Relaxed structures: K(110) on Al-ended Nb2AlC(0001) (211 MAX structure)

The metal film is strained to fit the substrate, and the learned potential PET-MAD placed it. DFT then relaxed the substrate's upper half and the film's two nearest planes, with the rest of the film rigid.

The substrate's slab alone (30 Al, 30 C and 60 Nb atoms), relaxed in r2SCAN+rVV10:
120
Lattice="-9.2969 0 0 4.6484 -13.4189 0 0 0 36.9701" pbc="T T F"
Nb -4.647 -11.628 5.5
Nb -1.548 -11.628 5.5
Nb 1.551 -11.628 5.5
Nb -6.197 -8.944 5.5
Nb -3.098 -8.944 5.5
Nb 0.001 -8.944 5.5
Nb -4.647 -6.26 5.5
Nb -1.548 -6.26 5.5
Nb 1.551 -6.26 5.5
Nb -6.197 -3.577 5.5
Nb -3.098 -3.577 5.5
Nb 0.001 -3.577 5.5
Nb -7.746 -0.893 5.5
Nb -4.647 -0.893 5.5
Nb -1.548 -0.893 5.5
C -4.647 -13.417 6.677
C -1.549 -13.417 6.677
C 1.55 -13.417 6.677
C -3.098 -10.733 6.677
C 0.001 -10.733 6.677
C 3.1 -10.733 6.677
C -4.647 -8.05 6.677
C -1.549 -8.05 6.677
C 1.55 -8.05 6.677
C -6.197 -5.366 6.677
C -3.098 -5.366 6.677
C 0.001 -5.366 6.677
C -7.746 -2.682 6.677
C -4.647 -2.682 6.677
C -1.548 -2.682 6.677
Nb -3.099 -12.523 7.939
Nb 0 -12.523 7.939
Nb 3.099 -12.523 7.939
Nb -4.648 -9.839 7.939
Nb -1.549 -9.839 7.939
Nb 1.55 -9.839 7.939
Nb -6.198 -7.155 7.939
Nb -3.098 -7.155 7.939
Nb 0 -7.155 7.939
Nb -7.747 -4.471 7.939
Nb -4.648 -4.471 7.939
Nb -1.549 -4.471 7.939
Nb -6.198 -1.787 7.939
Nb -3.099 -1.787 7.939
Nb 0 -1.787 7.939
Al -4.648 -11.63 10.19
Al -1.55 -11.63 10.19
Al 1.549 -11.63 10.19
Al -3.099 -8.946 10.19
Al 0 -8.946 10.19
Al 3.099 -8.946 10.19
Al -4.648 -6.262 10.19
Al -1.55 -6.262 10.19
Al 1.549 -6.262 10.19
Al -6.198 -3.578 10.19
Al -3.099 -3.578 10.19
Al 0 -3.578 10.19
Al -7.747 -0.895 10.19
Al -4.648 -0.895 10.19
Al -1.55 -0.895 10.19
Nb -3.105 -12.522 12.423
Nb -0.002 -12.52 12.412
Nb 3.1 -12.519 12.419
Nb -4.648 -9.841 12.423
Nb -1.552 -9.837 12.427
Nb 1.546 -9.839 12.42
Nb -6.199 -7.157 12.41
Nb -3.098 -7.155 12.424
Nb -0.007 -7.155 12.424
Nb -4.649 -4.468 12.42
Nb -1.551 -4.471 12.427
Nb 1.546 -4.466 12.423
Nb -6.204 -1.79 12.423
Nb -3.099 -1.792 12.416
Nb 0 -1.789 12.428
C 1.55 -13.414 13.648
C -4.644 -13.417 13.671
C -3.102 -10.733 13.674
C 0.002 -10.734 13.664
C 3.103 -10.738 13.668
C -4.645 -8.054 13.662
C -1.548 -8.055 13.675
C 1.548 -8.057 13.658
C -6.197 -5.362 13.652
C -3.093 -5.364 13.671
C -0.003 -5.365 13.671
C -7.748 -2.686 13.677
C -4.646 -2.689 13.666
C -1.549 -2.688 13.674
C -6.201 -0.005 13.657
Nb -4.643 -11.633 14.932
Nb -1.543 -11.639 14.898
Nb 1.552 -11.63 14.91
Nb -6.194 -8.947 14.901
Nb -3.093 -8.948 14.927
Nb 0.003 -8.948 14.925
Nb -4.65 -6.262 14.889
Nb -1.545 -6.269 14.926
Nb 1.56 -6.267 14.885
Nb -6.195 -3.579 14.925
Nb -3.096 -3.581 14.93
Nb 0.007 -3.582 14.934
Nb -7.744 -0.897 14.925
Nb -4.639 -0.894 14.884
Nb -1.553 -0.892 14.893
Al -0.003 -12.557 17.093
Al -3.077 -12.534 17.136
Al 3.063 -12.532 17.133
Al -1.548 -9.93 17.124
Al -4.667 -9.817 17.145
Al 1.577 -9.827 17.137
Al -6.193 -7.146 17.086
Al -3.186 -7.108 17.123
Al 0.07 -7.112 17.118
Al 1.558 -4.566 17.124
Al -4.663 -4.509 17.143
Al -6.124 -1.732 17.119
Al -3.116 -1.75 17.116
Al -0.084 -1.745 17.12
Al -1.547 -4.513 17.152

The strained film alone (24 K atoms), relaxed in r2SCAN+rVV10:
24
Lattice="-9.2969 0 0 4.6484 -13.4189 0 0 0 36.9701" pbc="T T F"
K -1.595 -7.693 20.17
K -7.738 -2.791 20.173
K 0.168 -11.944 20.307
K -4.525 -11.78 20.267
K -6.273 -7.437 20.33
K -3.06 -3.194 20.264
K -0.015 -5.254 23.952
K -6.162 -0.762 24.044
K -1.51 -0.769 23.997
K -3.073 -9.696 24.085
K 1.575 -9.721 24.085
K -4.665 -5.238 24.072
K -4.609 -11.965 27.749
K 0.039 -11.965 27.749
K -6.158 -7.492 27.749
K -1.51 -7.492 27.749
K -7.708 -3.019 27.749
K -3.059 -3.019 27.749
K -3.059 -9.728 31.498
K 1.589 -9.728 31.498
K -4.609 -5.255 31.498
K 0.04 -5.255 31.498
K -6.158 -0.782 31.498
K -1.51 -0.782 31.498

The substrate's slab alone (30 Al, 30 C and 60 Nb atoms), relaxed in r2SCAN+rVV10:
120
Lattice="-9.2969 0 0 4.6484 -13.4189 0 0 0 36.9701" pbc="T T F"
Nb -4.647 -11.628 5.5
Nb -1.548 -11.628 5.5
Nb 1.551 -11.628 5.5
Nb -6.197 -8.944 5.5
Nb -3.098 -8.944 5.5
Nb 0.001 -8.944 5.5
Nb -4.647 -6.26 5.5
Nb -1.548 -6.26 5.5
Nb 1.551 -6.26 5.5
Nb -6.197 -3.577 5.5
Nb -3.098 -3.577 5.5
Nb 0.001 -3.577 5.5
Nb -7.746 -0.893 5.5
Nb -4.647 -0.893 5.5
Nb -1.548 -0.893 5.5
C -4.647 -13.417 6.677
C -1.549 -13.417 6.677
C 1.55 -13.417 6.677
C -3.098 -10.733 6.677
C 0.001 -10.733 6.677
C 3.1 -10.733 6.677
C -4.647 -8.05 6.677
C -1.549 -8.05 6.677
C 1.55 -8.05 6.677
C -6.197 -5.366 6.677
C -3.098 -5.366 6.677
C 0.001 -5.366 6.677
C -7.746 -2.682 6.677
C -4.647 -2.682 6.677
C -1.548 -2.682 6.677
Nb -3.099 -12.523 7.939
Nb 0 -12.523 7.939
Nb 3.099 -12.523 7.939
Nb -4.648 -9.839 7.939
Nb -1.549 -9.839 7.939
Nb 1.55 -9.839 7.939
Nb -6.198 -7.155 7.939
Nb -3.098 -7.155 7.939
Nb 0 -7.155 7.939
Nb -7.747 -4.471 7.939
Nb -4.648 -4.471 7.939
Nb -1.549 -4.471 7.939
Nb -6.198 -1.787 7.939
Nb -3.099 -1.787 7.939
Nb 0 -1.787 7.939
Al -4.648 -11.63 10.19
Al -1.55 -11.63 10.19
Al 1.549 -11.63 10.19
Al -3.099 -8.946 10.19
Al 0 -8.946 10.19
Al 3.099 -8.946 10.19
Al -4.648 -6.262 10.19
Al -1.55 -6.262 10.19
Al 1.549 -6.262 10.19
Al -6.198 -3.578 10.19
Al -3.099 -3.578 10.19
Al 0 -3.578 10.19
Al -7.747 -0.895 10.19
Al -4.648 -0.895 10.19
Al -1.55 -0.895 10.19
Nb -3.099 -12.524 12.423
Nb 0 -12.524 12.423
Nb 3.099 -12.524 12.423
Nb -4.648 -9.841 12.423
Nb -1.549 -9.841 12.423
Nb 1.55 -9.841 12.423
Nb -6.198 -7.157 12.423
Nb -3.099 -7.157 12.423
Nb 0 -7.157 12.423
Nb -4.648 -4.473 12.423
Nb -1.549 -4.473 12.423
Nb 1.55 -4.473 12.423
Nb -6.198 -1.789 12.423
Nb -3.099 -1.789 12.423
Nb 0 -1.789 12.423
C -3.098 -10.736 13.669
C 0.001 -10.736 13.669
C 3.1 -10.736 13.669
C -4.647 -8.052 13.669
C -1.548 -8.052 13.669
C 1.551 -8.052 13.669
C -6.197 -5.368 13.669
C -3.098 -5.368 13.669
C 0.001 -5.368 13.669
C -7.746 -2.684 13.669
C -4.647 -2.684 13.669
C -1.548 -2.684 13.669
C -6.197 -0.001 13.669
C -3.098 -0.001 13.669
C 0.001 -0.001 13.669
Nb -4.646 -11.631 14.922
Nb -1.547 -11.631 14.922
Nb 1.552 -11.631 14.922
Nb -6.195 -8.947 14.922
Nb -3.096 -8.947 14.922
Nb 0.003 -8.947 14.922
Nb -4.646 -6.263 14.922
Nb -1.547 -6.263 14.922
Nb 1.552 -6.263 14.922
Nb -6.195 -3.58 14.922
Nb -3.096 -3.58 14.922
Nb 0.003 -3.58 14.922
Nb -7.745 -0.896 14.922
Nb -4.646 -0.896 14.922
Nb -1.547 -0.896 14.922
Al -3.099 -12.524 17.129
Al 0 -12.524 17.129
Al 3.099 -12.524 17.129
Al -4.648 -9.841 17.129
Al -1.549 -9.841 17.129
Al 1.55 -9.841 17.129
Al -6.198 -7.157 17.129
Al -3.099 -7.157 17.129
Al 0 -7.157 17.129
Al -4.648 -4.473 17.129
Al -1.549 -4.473 17.129
Al 1.55 -4.473 17.129
Al -6.198 -1.789 17.129
Al -3.099 -1.789 17.129
Al 0 -1.789 17.129

The strained film alone (24 K atoms), relaxed in r2SCAN+rVV10:
24
Lattice="-9.2969 0 0 4.6484 -13.4189 0 0 0 36.9701" pbc="T T F"
K -4.593 -11.928 19.409
K 0.056 -11.928 19.409
K -6.142 -7.455 19.409
K -1.494 -7.455 19.409
K -7.692 -2.982 19.409
K -3.043 -2.982 19.409
K -3.043 -9.692 23.158
K 1.605 -9.692 23.158
K -4.593 -5.219 23.158
K 0.056 -5.219 23.158
K -6.142 -0.746 23.158
K -1.494 -0.746 23.158
K -4.593 -11.928 26.907
K 0.056 -11.928 26.907
K -6.142 -7.455 26.907
K -1.494 -7.455 26.907
K -7.692 -2.982 26.907
K -3.043 -2.982 26.907
K -3.043 -9.692 30.655
K 1.605 -9.692 30.655
K -4.593 -5.219 30.655
K 0.056 -5.219 30.655
K -6.142 -0.746 30.655
K -1.494 -0.746 30.655
